Relaxed crystal structures

KNi2P2 (Cmcm), relaxed in r2SCAN:
{"group": "Cmcm", "cell": {"a": 6.196, "b": 5.063, "c": 12.055}, "sites": [["K", "4c", 0, 0.2031, 0.25], ["Ni", "8e", 0.2027, 0, 0], ["P", "8f", 0, 0.3157, 0.5687]]}

SrBe2P2 (I4/mmm), relaxed in r2SCAN:
{"group": "I4/mmm", "cell": {"a": 3.674, "c": 12.476}, "sites": [["Sr", "2a", 0, 0, 0], ["Be", "4d", 0, 0.5, 0.25], ["P", "4e", 0, 0, 0.3512]]}

SrSn2P2 (P-3m1), relaxed in r2SCAN:
{"group": "P-3m1", "cell": {"a": 4.037, "c": 9.928}, "sites": [["Sr", "1a", 0, 0, 0], ["Sn", "2d", "1/3", "2/3", 0.6624], ["P", "2d", "1/3", "2/3", 0.1995]]}

CaSn2P2 (P-3m1), relaxed in r2SCAN:
{"group": "P-3m1", "cell": {"a": 3.957, "c": 9.72}, "sites": [["Ca", "1a", 0, 0, 0], ["Sn", "2d", "1/3", "2/3", 0.6676], ["P", "2d", "1/3", "2/3", 0.1879]]}

Li2HfP2 (P-3m1), relaxed in r2SCAN:
{"group": "P-3m1", "cell": {"a": 3.836, "c": 6.578}, "sites": [["Hf", "1a", 0, 0, 0], ["Li", "2d", "1/3", "2/3", 0.624], ["P", "2d", "1/3", "2/3", 0.2242]]}
